Relaxed structures: Fm-3m CdO(100) on Immm Li2PdO2(001)

6 cells of CdO(100) on 6 of Li2PdO2(001), with [03-1] along [010]; the film is strained by +4.6% and −3.7% in the plane and −0.1% along its normal. The learned potential PET-MAD placed the film on the substrate, for up to three pairs of terminations. DFT then relaxed up to 6 Å on each side of the interface, with the rest of the substrate held and the rest of the film rigid, and the same atoms of each slab alone.

The strained slab of Fm-3m CdO(100) alone (60 Cd and 60 O atoms), relaxed in r2SCAN+rVV10:
120
Lattice="0 7.4641 0 -8.9654 -3.7321 0 0 0 34.56" pbc="T T F"
O -7.74 -1.922 6.746
O -4.752 -0.678 6.746
O -1.764 0.566 6.746
O -6.237 2.435 6.746
O -3.249 3.679 6.746
O -0.261 4.923 6.746
Cd -6.987 0.256 6.763
Cd -3.999 1.5 6.763
Cd -1.01 2.744 6.763
Cd -8.481 3.366 6.763
Cd -5.493 4.61 6.763
Cd -2.505 5.854 6.763
Cd -7.735 -1.921 9.077
Cd -4.747 -0.677 9.077
O -6.989 0.256 9.079
Cd -1.758 0.567 9.077
O -4 1.5 9.079
Cd -6.241 2.433 9.077
O -1.011 2.744 9.079
O -8.483 3.366 9.079
Cd -3.252 3.677 9.077
O -5.494 4.61 9.079
Cd -0.264 4.921 9.077
O -2.506 5.854 9.079
O -7.735 -1.921 11.406
O -4.747 -0.676 11.406
Cd -6.988 0.256 11.406
O -1.758 0.567 11.406
Cd -4 1.5 11.406
O -6.241 2.433 11.406
Cd -1.011 2.745 11.406
Cd -8.482 3.367 11.406
O -3.252 3.678 11.406
Cd -5.494 4.611 11.406
O -0.264 4.922 11.406
Cd -2.505 5.855 11.406
Cd -7.735 -1.921 13.755
Cd -4.747 -0.676 13.755
O -6.988 0.256 13.755
Cd -1.758 0.567 13.755
O -4 1.5 13.755
Cd -6.241 2.433 13.755
O -1.011 2.745 13.755
O -8.482 3.367 13.755
Cd -3.252 3.678 13.755
O -5.494 4.611 13.755
Cd -0.264 4.922 13.755
O -2.505 5.855 13.755
O -7.735 -1.921 16.105
O -4.747 -0.676 16.105
Cd -6.988 0.256 16.105
O -1.758 0.567 16.105
Cd -4 1.5 16.105
O -6.241 2.433 16.105
Cd -1.011 2.745 16.105
Cd -8.482 3.367 16.105
O -3.252 3.678 16.105
Cd -5.494 4.611 16.105
O -0.264 4.922 16.105
Cd -2.505 5.855 16.105
Cd -7.735 -1.921 18.455
Cd -4.747 -0.676 18.455
O -6.988 0.256 18.455
Cd -1.758 0.567 18.455
O -4 1.5 18.455
Cd -6.241 2.433 18.455
O -1.011 2.745 18.455
O -8.482 3.367 18.455
Cd -3.252 3.678 18.455
O -5.494 4.611 18.455
Cd -0.264 4.922 18.455
O -2.505 5.855 18.455
O -7.735 -1.921 20.805
O -4.747 -0.676 20.805
Cd -6.988 0.256 20.805
O -1.758 0.567 20.805
Cd -4 1.5 20.805
O -6.241 2.433 20.805
Cd -1.011 2.745 20.805
Cd -8.482 3.367 20.805
O -3.252 3.678 20.805
Cd -5.494 4.611 20.805
O -0.264 4.922 20.805
Cd -2.505 5.855 20.805
Cd -7.735 -1.921 23.155
Cd -4.747 -0.676 23.155
O -6.988 0.256 23.155
Cd -1.758 0.567 23.155
O -4 1.5 23.155
Cd -6.241 2.433 23.155
O -1.011 2.745 23.155
O -8.482 3.367 23.155
Cd -3.252 3.678 23.155
O -5.494 4.611 23.155
Cd -0.264 4.922 23.155
O -2.505 5.855 23.155
O -7.737 -1.92 25.475
O -4.748 -0.676 25.475
Cd -6.987 0.255 25.484
O -1.76 0.568 25.475
Cd -3.999 1.499 25.484
O -6.243 2.434 25.475
Cd -1.01 2.743 25.484
Cd -8.482 3.365 25.484
O -3.254 3.678 25.475
Cd -5.493 4.609 25.484
O -0.266 4.922 25.475
Cd -2.505 5.853 25.484
Cd -7.733 -1.923 27.799
Cd -4.745 -0.679 27.799
O -6.99 0.256 27.806
Cd -1.756 0.565 27.799
O -4.001 1.5 27.806
Cd -6.239 2.431 27.799
O -1.013 2.744 27.806
O -8.484 3.366 27.806
Cd -3.25 3.675 27.799
O -5.496 4.61 27.806
Cd -0.262 4.92 27.799
O -2.507 5.854 27.806
